Relaxed structures from a DFT study of interstitial H in amorphous In-Ga-Zn oxide (In:Ga:Zn = 2:1:2)

They can include metastable forms and reference structures, such as a clean host or a free molecule. Learned potentials proposed many of the starting structures, and made any amorphous part.

A periodic cell (Ga14HIn28O91Zn28, charge -1), relaxed in r2SCAN:
162
Lattice="12.817 0 0 0 12.817 0 0 0 12.817" pbc="T T T"
Zn 6.192 0.703 0.007
O 2.204 5.985 0.099
Ga 3.235 7.535 0.077
Zn 8.324 7.931 0.066
O 2.367 9.104 0.132
Ga 0.67 12.777 0.127
In 3.499 1.77 0.168
O 5.834 9.034 0.376
O 7.422 6.291 0.583
O 7.031 11.825 0.621
Zn 10.666 10.973 0.655
O 11.969 9.503 0.842
O 8.825 9.628 0.769
O 2.317 3.369 0.888
O 11.901 12.511 0.913
O 2.139 0.468 1.133
O 12.195 2.834 1.104
Zn 11.013 7.787 1.164
Zn 5.83 7.263 1.304
O 4.141 11.176 1.312
O 9.159 1.365 1.41
O 5.225 1.783 1.381
O 12.091 6.09 1.43
Ga 5.856 10.545 1.414
Zn 10.886 4.464 1.479
Zn 11.147 1.24 1.712
Zn 3.013 5.12 1.74
H 9.615 5.789 1.81
O 3.932 7.129 1.787
Zn 8.264 12.434 2.001
Ga 0.978 3.046 2.052
Ga 2.847 11.996 2.276
Zn 0.015 9.642 2.569
O 9.781 11.267 2.551
Ga 5.613 2.987 2.684
O 4.534 4.496 2.737
In 8.085 5.641 2.697
Ga 8.905 9.605 2.747
O 1.269 11.162 2.704
O 7.34 3.654 2.836
O 10.182 8.249 2.796
O 7.043 10.173 2.78
O 1.18 8.182 2.997
O 10.243 3.737 3.145
O 1.337 4.699 3.053
O 6.481 7.042 3.222
In 0.257 6.438 3.258
Zn 3.082 8.316 3.261
In 8.826 2.193 3.45
O 10.731 1.058 3.621
O 1.25 2.058 3.591
O 7.662 0.409 3.658
O 4.28 9.662 3.924
O 3.136 12.552 3.989
In 4.926 5.893 4.212
In 6.301 9.071 4.345
In 10.765 11.905 4.292
O 5.324 2.276 4.381
O 12.164 10.282 4.383
Zn 12.319 1.699 4.519
Ga 0.915 11.529 4.462
Zn 10.232 7.604 4.598
In 3.368 1.666 4.735
O 8.964 6.048 4.673
O 3.308 6.979 4.75
O 8.618 9.138 4.705
Zn 1.123 3.83 4.815
O 11.787 6.071 4.822
In 10.326 4.422 5.082
Ga 7.449 12.269 5.207
O 12.617 12.766 5.256
O 8.703 2.932 5.518
O 6.141 10.978 5.548
In 3.874 11.086 5.45
Zn 6.667 3.175 5.557
O 12.203 3.305 5.551
O 6.303 5.155 5.559
O 2.671 3.313 5.742
O 9.217 11.822 5.689
Zn 7.613 6.71 5.839
O 1.762 10.688 5.831
O 6.179 7.999 6.103
O 3.834 0.308 6.415
O 10.97 8.217 6.37
In 0.044 9.519 6.445
In 9.577 9.876 6.496
O 7.257 0.699 6.566
O 0.982 7.665 6.579
In 3.085 7.598 6.741
In 12.176 6.39 6.918
O 3.874 9.613 7.115
In 8.984 1.587 7.241
O 10.687 4.746 7.215
O 11.386 10.872 7.212
Zn 12.05 12.735 7.235
O 11.004 1.573 7.26
O 5.891 3.12 7.378
O 3.871 5.777 7.378
In 5.459 1.041 7.524
Ga 11.953 3.179 7.512
In 5.991 9.646 7.463
O 0.6 4.536 7.56
In 2.686 4.083 7.678
In 5.891 5.247 7.656
Zn 2.51 0.686 7.793
O 7.856 6.262 7.797
O 8.106 9.856 7.967
O 0.677 0.764 8.175
O 5.756 11.673 8.295
O 3.414 2.308 8.481
In 9.158 4.824 8.628
O 8.525 2.928 8.798
O 0.645 9.701 8.768
In 2.794 10.007 8.942
O 2.774 7.854 8.979
Zn 7.634 11.495 9.041
O 12.318 6.474 9.103
O 6.068 8.267 9.077
Zn 11.514 10.207 9.117
O 8.864 0.16 9.245
In 8.194 8.02 9.245
O 2.816 12.113 9.241
O 11.973 3.385 9.422
O 10.26 8.775 9.391
Ga 0.365 4.828 9.549
Zn 0.923 7.842 9.51
O 5.84 1.257 9.604
O 5.355 5.042 9.639
O 2.247 4.955 9.725
In 4.826 3.071 9.85
Zn 3.835 6.347 9.828
O 11.69 11.955 9.915
Zn 7.729 1.659 10.017
In 0.866 12.623 10.033
O 9.182 6.101 10.228
In 4.909 12.144 10.193
In 10.984 7.307 10.609
Ga 10.168 12.7 10.585
O 4.047 10.214 10.684
O 6.782 11.145 10.79
In 5.644 8.859 11.047
O 7.822 8.781 11.212
O 0.11 7.829 11.36
O 10.356 1.506 11.46
O 0.2 4.636 11.491
O 4.39 7.224 11.505
O 0.655 1.258 11.57
In 11.999 2.8 11.557
O 3.796 3.205 11.562
Zn 2.306 4.381 11.727
O 1.265 11.363 11.844
O 7.43 1.9 11.887
O 9.603 11.512 11.864
O 4.448 0.159 12.004
Ga 8.005 10.62 12.105
Zn 8.868 5.506 12.178
Zn 0.59 9.487 12.36
Zn 3.214 10.787 12.393
O 10.12 7.068 12.462
Ga 9.049 2.233 12.615
O 9.856 3.905 12.614
Zn 0.312 6.268 12.62

A periodic cell (Ga14HIn28O91Zn28, charge -1), relaxed in HSE06:
162
Lattice="12.817 0 0 0 12.817 0 0 0 12.817" pbc="T T T"
O 2.2 5.964 0.097
Ga 3.236 7.505 0.074
Zn 8.312 7.941 0.053
O 2.353 9.061 0.124
Ga 0.689 12.759 0.125
In 3.514 1.765 0.185
O 5.829 9.038 0.373
O 7.409 6.302 0.583
O 7.027 11.834 0.635
Zn 10.677 10.972 0.663
O 8.81 9.631 0.772
O 2.321 3.348 0.906
O 11.976 9.498 0.855
O 11.927 12.503 0.921
O 2.159 0.449 1.123
O 12.196 2.825 1.073
Zn 10.991 7.791 1.155
Zn 5.825 7.27 1.312
O 4.136 11.166 1.31
O 9.156 1.38 1.402
O 5.245 1.818 1.367
O 12.074 6.092 1.415
Ga 5.856 10.549 1.406
Zn 10.875 4.454 1.461
Zn 11.146 1.234 1.689
Zn 3.004 5.098 1.746
H 9.596 5.834 1.843
O 3.925 7.124 1.785
Ga 0.961 3.041 2.042
Zn 8.265 12.447 2.009
Ga 2.869 12.007 2.294
O 9.774 11.264 2.545
Zn 0.048 9.641 2.571
Ga 5.62 3.007 2.678
O 4.543 4.512 2.743
In 8.072 5.654 2.704
Ga 8.898 9.607 2.746
O 1.303 11.166 2.739
O 10.176 8.258 2.793
O 7.032 10.158 2.777
O 7.346 3.67 2.857
O 1.315 4.702 3.042
O 1.169 8.159 3.028
O 10.26 3.738 3.146
In 0.227 6.426 3.236
O 6.476 7.042 3.232
Zn 3.079 8.302 3.277
In 8.841 2.205 3.438
O 10.722 1.049 3.599
O 1.208 2.06 3.577
O 7.684 0.424 3.673
O 4.273 9.665 3.944
O 3.209 12.58 3.988
In 4.929 5.906 4.207
In 10.763 11.903 4.268
O 5.334 2.284 4.363
In 6.293 9.094 4.353
O 12.162 10.289 4.382
Zn 12.293 1.703 4.511
Ga 0.886 11.52 4.476
Zn 10.211 7.609 4.594
O 8.953 6.049 4.685
O 8.622 9.139 4.702
In 3.417 1.661 4.782
Zn 1.12 3.798 4.792
O 11.789 6.08 4.821
O 3.336 6.99 4.78
In 10.327 4.442 5.068
Ga 7.477 12.265 5.209
O 12.591 12.765 5.245
O 8.715 2.942 5.503
Zn 6.678 3.192 5.522
O 12.186 3.314 5.546
O 6.144 10.998 5.548
In 3.87 11.091 5.451
O 6.276 5.164 5.567
O 2.66 3.292 5.74
O 9.237 11.786 5.657
O 1.758 10.703 5.835
Zn 7.59 6.706 5.853
O 6.194 8.038 6.101
O 3.86 0.307 6.443
O 10.978 8.223 6.365
In 0.048 9.527 6.454
In 9.583 9.869 6.488
O 7.318 0.662 6.597
O 0.984 7.686 6.614
In 3.088 7.604 6.757
In 12.178 6.403 6.907
O 3.878 9.621 7.122
In 8.995 1.638 7.235
O 10.674 4.763 7.212
O 11.39 10.858 7.215
Zn 12.047 12.739 7.224
O 11.004 1.588 7.265
O 5.894 3.076 7.328
O 3.865 5.777 7.388
In 5.512 1.004 7.517
Ga 11.935 3.208 7.495
O 0.591 4.562 7.537
In 6 9.662 7.464
In 2.662 4.103 7.66
In 5.871 5.185 7.652
Zn 2.539 0.687 7.847
O 7.809 6.249 7.809
O 8.119 9.859 7.958
O 0.694 0.672 8.188
O 5.771 11.67 8.312
O 3.367 2.352 8.485
In 9.138 4.85 8.609
O 8.525 2.955 8.785
O 0.664 9.721 8.79
O 2.778 7.863 8.979
In 2.816 10.004 8.951
Zn 7.654 11.498 9.048
O 12.307 6.473 9.093
O 6.08 8.304 9.082
Zn 11.509 10.207 9.117
In 8.187 8.038 9.248
O 8.873 0.174 9.273
O 2.841 12.097 9.275
O 12.01 3.369 9.401
O 10.251 8.769 9.396
Ga 0.359 4.834 9.536
Zn 0.915 7.849 9.492
O 5.826 1.267 9.586
O 5.332 4.989 9.621
O 2.229 4.967 9.716
Zn 3.832 6.332 9.819
In 4.773 3.038 9.86
Zn 7.723 1.671 10.001
O 11.679 11.934 9.955
In 0.863 12.562 10.036
O 9.176 6.112 10.207
In 4.926 12.136 10.211
In 10.972 7.303 10.598
Ga 10.168 12.708 10.609
O 4.065 10.209 10.697
O 6.801 11.174 10.801
In 5.642 8.847 11.052
O 7.808 8.797 11.205
O 0.09 7.809 11.348
O 10.376 1.522 11.472
In 12.045 2.761 11.524
O 0.193 4.612 11.477
O 4.389 7.217 11.498
O 0.662 1.215 11.554
O 3.764 3.185 11.566
Zn 2.29 4.371 11.719
O 7.45 1.913 11.872
O 1.266 11.337 11.851
O 9.6 11.53 11.892
O 4.483 0.2 11.992
Ga 8.005 10.634 12.117
Zn 8.842 5.519 12.171
O 10.104 7.078 12.442
Zn 0.578 9.46 12.354
Zn 3.203 10.735 12.406
Ga 9.055 2.251 12.61
O 9.812 3.929 12.633
Zn 0.309 6.247 12.608
Zn 6.213 0.723 12.816

A periodic cell (Ga14HIn28O91Zn28, charge -1), relaxed in r2SCAN:
162
Lattice="12.817 0 0 0 12.817 0 0 0 12.817" pbc="T T T"
Zn 6.216 0.729 0.002
O 2.14 6.021 0.127
Ga 3.199 7.553 0.092
Ga 0.662 12.813 0.127
In 3.487 1.793 0.164
H 6.713 6.68 0.231
Zn 8.215 7.608 0.151
O 2.345 9.129 0.215
O 5.641 9.182 0.381
O 7.048 11.836 0.6
Zn 10.713 11.009 0.655
O 8.666 9.38 0.836
O 11.956 9.523 0.815
O 2.32 3.404 0.904
O 11.899 12.551 0.926
O 8.878 5.878 1.099
Zn 10.904 7.832 1.111
O 2.095 0.55 1.155
O 12.186 2.874 1.215
Zn 5.781 7.423 1.338
O 4.122 11.335 1.315
O 9.152 1.404 1.409
O 5.216 1.797 1.365
Zn 10.835 4.504 1.425
O 12.002 6.111 1.385
Ga 5.818 10.648 1.444
Zn 11.147 1.278 1.708
Zn 2.983 5.163 1.756
O 3.896 7.151 1.814
Zn 8.255 12.429 1.989
Ga 0.995 3.07 2.075
Ga 2.777 12.043 2.273
O 9.771 11.245 2.491
Zn 12.769 9.642 2.565
O 1.212 11.17 2.646
Ga 5.492 2.95 2.726
Ga 8.884 9.572 2.74
O 4.468 4.49 2.778
O 10.271 8.289 2.824
O 7.016 10.263 2.806
In 8.083 5.5 2.917
O 7.201 3.588 3.034
O 1.132 8.204 3.026
O 9.921 4.022 3.06
O 1.307 4.74 3.062
In 0.189 6.463 3.19
O 6.498 7.055 3.192
Zn 3.034 8.356 3.257
In 8.791 2.196 3.438
O 7.662 0.402 3.648
O 10.713 1.141 3.623
O 1.283 2.092 3.621
O 4.261 9.703 3.887
O 2.958 12.533 4.035
In 4.915 5.941 4.183
In 10.76 11.931 4.236
In 6.28 9.104 4.333
O 5.224 2.199 4.401
O 12.144 10.311 4.365
Ga 0.938 11.55 4.426
Zn 12.354 1.709 4.512
Zn 10.252 7.632 4.605
O 3.311 7.026 4.74
O 8.595 9.127 4.687
In 3.268 1.656 4.774
Zn 1.114 3.901 4.829
O 8.97 6.096 4.755
O 11.777 6.065 4.798
In 10.323 4.43 5.078
Ga 7.446 12.248 5.19
O 12.61 12.776 5.213
In 3.852 11.093 5.447
O 8.725 2.94 5.495
Zn 6.641 3.191 5.455
O 12.167 3.333 5.497
O 6.303 5.181 5.515
O 6.119 10.987 5.552
O 9.223 11.802 5.636
O 2.612 3.312 5.787
O 1.742 10.675 5.803
Zn 7.58 6.762 5.879
O 6.128 8.018 6.083
O 3.825 0.295 6.425
O 10.987 8.231 6.358
In 0.046 9.518 6.399
In 9.581 9.88 6.497
O 7.277 0.659 6.567
O 0.994 7.664 6.561
In 3.101 7.608 6.73
In 12.197 6.388 6.882
O 3.864 9.643 7.101
In 8.985 1.59 7.2
O 11.009 1.578 7.225
O 10.687 4.756 7.196
O 11.397 10.894 7.179
Zn 12.071 12.745 7.193
O 5.966 3.098 7.303
O 3.871 5.763 7.344
In 5.471 1.046 7.504
Ga 11.935 3.189 7.496
O 0.583 4.513 7.542
In 5.971 9.651 7.465
In 5.874 5.196 7.624
In 2.679 4.088 7.706
Zn 2.519 0.697 7.822
O 7.816 6.249 7.814
O 8.077 9.833 7.935
O 0.673 0.761 8.178
O 5.759 11.668 8.318
O 3.462 2.313 8.468
In 9.142 4.802 8.585
O 0.664 9.695 8.726
O 8.575 2.888 8.796
O 2.833 7.867 8.933
In 2.798 10.032 8.931
O 12.37 6.495 9.045
O 6.046 8.276 9.081
Zn 11.554 10.228 9.059
Zn 7.627 11.433 9.074
O 8.863 0.08 9.286
In 8.162 8.005 9.266
O 10.214 8.849 9.266
O 2.814 12.134 9.258
O 11.942 3.398 9.407
Ga 0.348 4.83 9.541
Zn 1 7.835 9.465
O 5.866 1.256 9.586
O 5.338 5.009 9.612
O 2.229 4.97 9.71
Zn 3.844 6.34 9.814
In 4.832 3.04 9.898
Zn 7.758 1.613 9.998
O 11.707 11.896 9.982
In 0.859 12.632 10.047
O 9.305 6.096 10.148
In 4.926 12.127 10.21
In 11.07 7.448 10.449
Ga 10.142 12.566 10.627
O 4.011 10.225 10.695
O 6.779 11.002 10.815
In 5.615 8.855 11.062
O 0.191 7.875 11.295
O 7.783 8.606 11.282
O 10.378 1.363 11.474
In 11.95 2.8 11.52
O 0.187 4.647 11.476
O 4.304 7.255 11.482
O 0.637 1.291 11.568
O 3.758 3.244 11.568
Zn 2.265 4.417 11.749
O 7.453 1.93 11.867
O 1.28 11.398 11.868
O 9.579 11.354 11.903
O 4.49 0.244 11.965
Zn 9.375 5.486 12.039
Ga 7.984 10.43 12.166
O 10.251 7.245 12.27
Zn 0.594 9.514 12.355
Zn 3.225 10.759 12.432
O 10.108 3.758 12.457
Ga 9.095 2.177 12.563
Zn 0.25 6.312 12.575

A periodic cell (Ga14HIn28O91Zn28, charge -1), relaxed in HSE06:
162
Lattice="12.817 0 0 0 12.817 0 0 0 12.817" pbc="T T T"
O 2.133 6.002 0.117
Ga 3.191 7.529 0.08
Zn 8.194 7.61 0.14
Ga 0.673 12.812 0.12
In 3.509 1.791 0.183
H 6.646 6.704 0.194
O 2.323 9.094 0.202
O 5.626 9.201 0.372
O 7.051 11.857 0.611
Zn 10.724 11.004 0.664
O 8.639 9.384 0.83
O 11.961 9.511 0.832
O 2.35 3.389 0.944
O 11.92 12.539 0.932
O 2.11 0.546 1.144
O 8.772 5.875 1.054
Zn 10.898 7.828 1.106
O 5.246 1.841 1.346
O 12.217 2.853 1.265
Zn 5.76 7.437 1.348
O 4.117 11.339 1.309
O 9.162 1.417 1.41
Zn 10.906 4.444 1.429
O 12.003 6.1 1.387
Ga 5.821 10.666 1.427
Zn 11.158 1.26 1.707
Zn 2.986 5.159 1.759
O 3.873 7.154 1.81
Zn 8.257 12.435 2.005
Ga 1.024 3.058 2.106
Ga 2.791 12.058 2.287
O 9.767 11.236 2.491
Zn 12.816 9.643 2.561
Ga 5.497 2.977 2.719
Ga 8.868 9.569 2.731
O 1.237 11.179 2.665
O 4.497 4.525 2.774
O 10.207 8.249 2.804
O 7.001 10.259 2.798
In 8.088 5.511 2.9
O 9.918 4.041 3.046
O 7.205 3.601 3.081
O 1.304 4.741 3.079
O 1.126 8.18 3.057
In 0.178 6.449 3.185
O 6.495 7.063 3.195
Zn 3.033 8.344 3.281
In 8.809 2.206 3.43
O 10.713 1.131 3.62
O 7.683 0.42 3.665
O 1.295 2.088 3.652
O 4.255 9.705 3.914
O 2.987 12.546 4.044
In 4.926 5.964 4.177
In 10.764 11.924 4.221
In 6.275 9.132 4.34
O 5.203 2.21 4.373
O 12.15 10.318 4.357
Ga 0.933 11.552 4.433
Zn 12.347 1.708 4.516
Zn 10.22 7.641 4.601
O 8.948 6.091 4.747
O 8.598 9.142 4.681
In 3.28 1.655 4.807
Zn 1.117 3.892 4.843
O 11.773 6.077 4.796
O 3.337 7.031 4.775
In 10.32 4.454 5.059
Ga 7.47 12.251 5.196
O 12.599 12.771 5.207
Zn 6.637 3.216 5.404
O 8.744 2.955 5.474
O 12.148 3.345 5.481
O 6.268 5.196 5.534
In 3.85 11.097 5.457
O 6.123 11.011 5.552
O 9.241 11.778 5.609
O 2.607 3.301 5.809
O 1.741 10.679 5.801
Zn 7.556 6.75 5.892
O 6.152 8.059 6.079
O 10.985 8.242 6.346
O 3.844 0.3 6.447
In 0.046 9.528 6.392
In 9.579 9.882 6.488
O 7.329 0.63 6.598
O 0.988 7.682 6.581
In 3.096 7.612 6.75
In 12.188 6.409 6.872
O 3.869 9.65 7.11
In 8.992 1.648 7.176
O 11.009 1.596 7.223
O 5.984 3.064 7.248
O 10.671 4.776 7.183
O 11.398 10.883 7.173
Zn 12.067 12.75 7.188
O 3.867 5.772 7.386
In 5.511 1.025 7.496
Ga 11.915 3.221 7.47
O 0.571 4.533 7.52
In 5.978 9.664 7.468
In 5.858 5.137 7.628
In 2.662 4.105 7.709
O 7.781 6.234 7.828
Zn 2.545 0.702 7.871
O 8.088 9.836 7.929
O 0.686 0.693 8.192
O 5.765 11.666 8.334
O 3.441 2.346 8.474
In 9.133 4.823 8.574
O 0.679 9.716 8.74
O 8.582 2.911 8.778
O 2.824 7.88 8.932
In 2.812 10.033 8.937
O 12.354 6.499 9.035
Zn 11.549 10.219 9.049
O 6.059 8.309 9.088
Zn 7.636 11.434 9.081
O 8.865 0.078 9.322
In 8.156 8.017 9.266
O 10.207 8.831 9.276
O 2.828 12.122 9.288
O 11.948 3.404 9.379
Ga 0.336 4.842 9.525
Zn 0.983 7.851 9.45
O 5.866 1.267 9.568
O 5.321 4.953 9.604
O 2.205 4.978 9.701
Zn 3.843 6.33 9.796
In 4.794 3.005 9.92
Zn 7.765 1.625 9.984
O 11.7 11.87 10.001
In 0.852 12.587 10.05
O 9.305 6.084 10.145
In 4.939 12.119 10.225
In 11.052 7.432 10.449
Ga 10.144 12.556 10.641
O 4.024 10.224 10.701
O 6.786 11.009 10.827
In 5.616 8.846 11.068
O 0.167 7.862 11.284
O 7.779 8.61 11.271
O 0.616 1.266 11.548
O 10.392 1.357 11.476
In 11.953 2.778 11.456
O 0.175 4.622 11.46
O 4.293 7.257 11.466
O 3.707 3.214 11.563
Zn 2.241 4.404 11.741
O 4.535 0.295 11.945
O 7.486 1.96 11.855
O 1.276 11.386 11.874
O 9.583 11.352 11.92
Zn 9.377 5.462 12.047
Ga 7.987 10.434 12.166
O 10.258 7.213 12.271
Zn 0.577 9.497 12.345
Zn 3.217 10.71 12.443
O 10.149 3.746 12.462
Ga 9.12 2.182 12.564
Zn 0.242 6.293 12.563
Zn 6.248 0.761 12.808

A periodic cell (Ga14HIn28O91Zn28, charge -1), relaxed in r2SCAN:
162
Lattice="12.817 0 0 0 12.817 0 0 0 12.817" pbc="T T T"
Zn 8.296 7.945 0.015
O 2.154 5.932 0.145
Ga 3.229 7.445 0.103
O 2.285 8.968 0.104
Ga 0.704 12.729 0.133
In 3.554 1.774 0.193
O 5.813 8.946 0.426
Zn 10.662 10.967 0.638
O 7.014 11.818 0.641
O 8.849 9.655 0.714
O 2.366 3.345 0.938
O 7.548 6.344 0.943
O 11.901 9.428 0.857
O 11.935 12.469 0.942
Zn 10.875 7.758 1.006
O 2.155 0.491 1.132
O 12.238 2.806 1.173
O 4.126 11.115 1.289
O 9.17 1.375 1.399
O 5.275 1.793 1.412
Zn 10.997 4.384 1.379
O 11.996 6.095 1.357
Ga 5.854 10.513 1.39
Zn 5.84 7.281 1.514
Zn 11.159 1.209 1.657
Zn 3.01 5.102 1.805
O 3.907 7.091 1.825
Zn 8.259 12.436 2.004
Ga 1.032 2.999 2.092
Ga 2.882 12.009 2.245
Zn 0.092 9.646 2.48
O 9.768 11.232 2.532
O 9.779 7.883 2.616
O 1.291 11.172 2.619
Ga 5.594 2.99 2.734
Ga 8.867 9.556 2.68
O 7.027 10.115 2.755
O 7.282 3.71 2.906
O 4.493 4.478 2.855
In 8.144 5.695 2.878
O 9.917 4.233 2.994
O 1.303 4.704 3.031
O 1.171 8.185 3.09
In 0.208 6.435 3.152
Zn 3.09 8.273 3.334
In 8.815 2.296 3.382
O 6.425 7.06 3.399
O 10.734 1.214 3.582
O 7.745 0.442 3.664
O 1.323 2.055 3.654
O 4.279 9.654 3.964
O 3.078 12.549 3.984
O 12.124 10.33 4.235
In 10.73 11.992 4.219
O 5.358 2.217 4.414
In 4.923 5.835 4.36
In 6.31 9.099 4.385
Ga 0.951 11.608 4.367
Zn 12.358 1.72 4.529
Zn 10.205 7.666 4.532
O 8.715 9.209 4.654
In 3.379 1.674 4.751
Zn 1.176 3.908 4.837
O 8.959 6.133 4.787
O 11.788 6.145 4.765
O 3.312 6.964 4.841
In 10.316 4.509 5.085
Ga 7.5 12.345 5.236
O 12.578 12.761 5.188
O 12.196 3.392 5.414
O 8.757 2.985 5.453
In 3.861 11.102 5.456
O 6.174 11.051 5.537
Zn 6.688 3.173 5.571
O 2.819 3.456 5.629
O 6.381 5.171 5.652
O 1.735 10.684 5.723
O 9.273 11.871 5.702
Zn 7.646 6.771 5.992
In 12.802 9.514 6.136
O 6.267 8.102 6.177
O 10.981 8.246 6.277
O 3.816 0.313 6.421
In 9.599 9.916 6.489
O 7.322 0.797 6.578
O 0.996 7.794 6.653
In 3.104 7.635 6.811
In 12.227 6.427 6.871
O 3.886 9.663 7.133
O 11.075 1.622 7.171
O 10.754 4.788 7.194
O 11.472 10.794 7.221
Zn 12.023 12.705 7.222
In 9.04 1.759 7.268
O 5.831 3.125 7.364
Ga 11.985 3.266 7.395
O 0.722 4.552 7.404
In 5.477 1.034 7.512
O 4.006 5.847 7.488
In 6.019 9.746 7.487
In 2.817 4.113 7.591
In 6.054 5.208 7.759
Zn 2.53 0.642 7.895
O 7.963 6.324 7.914
O 8.149 9.949 7.987
O 0.706 0.474 8.209
O 5.79 11.738 8.292
O 3.39 2.311 8.452
O 8.533 3.15 8.765
In 9.393 5.022 8.998
O 12.566 6.494 9.003
O 2.779 7.888 9.014
In 2.912 10.011 9.023
Zn 7.696 11.642 8.994
O 6.037 8.347 9.09
Zn 11.496 10.109 9.135
O 8.906 0.33 9.206
O 12.21 3.323 9.283
In 8.155 8.098 9.267
O 0.758 9.94 9.285
O 2.943 12.103 9.325
Ga 0.512 4.825 9.442
O 10.261 8.648 9.407
O 5.868 1.305 9.587
Zn 0.927 7.956 9.604
O 2.364 4.899 9.685
O 5.427 5.005 9.716
Zn 3.85 6.322 9.769
In 4.77 3.047 9.855
O 11.581 11.89 9.905
Zn 7.736 1.845 9.961
In 0.843 12.238 10.012
In 4.982 12.173 10.246
In 10.937 6.961 10.439
H 6.875 5.593 10.462
O 7.794 5.926 10.629
Ga 10.148 12.765 10.576
O 4.147 10.213 10.784
O 6.91 11.378 10.761
In 5.619 8.747 11.101
O 7.764 8.901 11.225
In 12.197 2.663 11.322
O 10.425 1.589 11.439
O 0.276 4.55 11.421
O 12.772 7.729 11.363
O 0.698 1.073 11.481
O 4.364 7.126 11.511
O 3.834 3.234 11.607
Zn 2.337 4.377 11.744
O 7.485 1.931 11.858
O 1.257 11.248 11.948
O 9.59 11.656 11.926
O 4.538 0.233 12.028
Ga 8.017 10.704 12.083
Zn 8.613 5.421 12.292
O 9.963 6.954 12.318
Zn 0.504 9.382 12.307
Zn 3.162 10.632 12.43
Ga 9.091 2.259 12.604
Zn 0.276 6.195 12.56
Zn 6.266 0.747 12.813
O 9.726 3.963 12.763

A periodic cell (Ga14HIn28O91Zn28, charge -1), relaxed in HSE06:
162
Lattice="12.817 0 0 0 12.817 0 0 0 12.817" pbc="T T T"
Zn 8.303 7.943 0.012
O 2.153 5.915 0.127
Ga 3.227 7.424 0.085
O 2.28 8.941 0.078
Ga 0.712 12.726 0.126
In 3.562 1.77 0.213
O 5.815 8.954 0.417
Zn 10.672 10.97 0.642
O 7.016 11.825 0.647
O 8.834 9.657 0.712
O 11.91 9.428 0.858
O 11.95 12.475 0.942
O 2.386 3.332 0.981
O 7.555 6.343 0.965
Zn 10.88 7.755 1.005
O 2.171 0.473 1.119
O 12.249 2.814 1.267
O 4.128 11.117 1.287
O 9.18 1.386 1.403
O 5.291 1.83 1.394
Zn 11.004 4.372 1.396
O 12.004 6.093 1.361
Ga 5.858 10.519 1.379
Zn 5.84 7.291 1.515
Zn 11.172 1.211 1.663
Zn 3.017 5.099 1.804
O 3.903 7.091 1.808
Zn 8.265 12.446 2.01
Ga 1.05 3.01 2.131
Ga 2.894 12.012 2.258
Zn 0.113 9.646 2.479
O 9.769 11.233 2.529
O 9.794 7.911 2.611
O 1.308 11.177 2.637
Ga 5.587 3.002 2.736
Ga 8.865 9.56 2.678
O 7.019 10.106 2.749
O 4.516 4.507 2.857
In 8.121 5.682 2.891
O 7.277 3.705 2.95
O 9.896 4.242 3.002
O 1.315 4.72 3.058
O 1.166 8.167 3.087
In 0.2 6.429 3.151
Zn 3.088 8.267 3.343
In 8.826 2.296 3.384
O 6.419 7.069 3.403
O 10.727 1.201 3.587
O 7.752 0.453 3.673
O 1.337 2.06 3.686
O 4.274 9.659 3.979
O 3.111 12.559 3.989
O 12.133 10.338 4.236
In 10.734 11.989 4.207
O 5.336 2.223 4.402
In 4.927 5.859 4.354
In 6.302 9.12 4.383
Ga 0.939 11.601 4.374
Zn 12.353 1.722 4.52
Zn 10.184 7.672 4.526
O 8.721 9.217 4.648
In 3.383 1.67 4.784
O 8.938 6.138 4.783
O 11.782 6.156 4.757
Zn 1.179 3.905 4.857
O 3.335 6.979 4.866
In 10.307 4.529 5.076
Ga 7.518 12.341 5.235
O 12.572 12.76 5.18
O 8.762 2.994 5.444
O 12.179 3.399 5.399
Zn 6.686 3.197 5.529
In 3.855 11.106 5.46
O 6.174 11.066 5.533
O 2.808 3.435 5.664
O 6.349 5.189 5.666
O 1.732 10.688 5.723
O 9.287 11.847 5.671
Zn 7.625 6.768 6.007
In 12.799 9.52 6.133
O 6.287 8.141 6.169
O 10.982 8.258 6.269
O 3.835 0.315 6.442
In 9.602 9.918 6.475
O 7.367 0.76 6.606
O 0.989 7.806 6.645
In 3.095 7.642 6.823
In 12.217 6.444 6.857
O 3.885 9.669 7.139
O 11.067 1.639 7.169
O 10.742 4.811 7.175
O 11.475 10.79 7.214
Zn 12.033 12.719 7.214
In 9.041 1.796 7.258
O 5.875 3.094 7.327
Ga 11.963 3.294 7.361
O 0.71 4.58 7.376
In 5.515 1.021 7.5
O 3.997 5.853 7.509
In 6.02 9.763 7.479
In 2.794 4.134 7.601
In 6.036 5.163 7.763
Zn 2.552 0.652 7.936
O 7.922 6.322 7.933
O 8.158 9.956 7.968
O 0.721 0.432 8.219
O 5.795 11.737 8.302
O 3.375 2.347 8.454
O 8.557 3.156 8.767
In 9.362 5.044 9.004
O 12.548 6.506 8.985
O 2.773 7.9 9.006
In 2.921 10.011 9.029
Zn 7.701 11.643 8.998
O 6.048 8.389 9.089
Zn 11.489 10.117 9.125
O 8.911 0.327 9.227
O 12.225 3.327 9.238
In 8.15 8.129 9.248
O 0.77 9.942 9.297
O 2.954 12.092 9.344
Ga 0.49 4.845 9.421
O 10.246 8.653 9.409
O 5.866 1.308 9.572
Zn 0.918 7.956 9.596
O 2.33 4.917 9.679
O 5.401 4.949 9.705
Zn 3.845 6.312 9.757
In 4.738 3.01 9.876
O 11.581 11.881 9.924
Zn 7.742 1.845 9.954
In 0.843 12.206 10.012
In 4.992 12.165 10.254
In 10.913 6.965 10.428
H 6.867 5.516 10.485
O 7.785 5.834 10.639
Ga 10.148 12.758 10.586
O 4.154 10.211 10.786
O 6.912 11.36 10.767
In 5.621 8.749 11.097
In 12.207 2.629 11.224
O 7.758 8.882 11.217
O 10.442 1.587 11.439
O 0.251 4.516 11.402
O 12.754 7.705 11.353
O 0.689 1.055 11.465
O 4.367 7.132 11.493
O 3.771 3.195 11.595
Zn 2.304 4.362 11.73
O 7.514 1.935 11.853
O 1.256 11.243 11.949
O 9.59 11.65 11.932
O 4.565 0.271 12.008
Ga 8.019 10.699 12.088
Zn 8.614 5.413 12.312
O 9.962 6.955 12.315
Zn 0.498 9.363 12.299
Zn 3.155 10.607 12.435
Zn 0.268 6.17 12.549
Ga 9.111 2.262 12.605
Zn 6.282 0.763 12.808
O 9.731 3.959 12.784
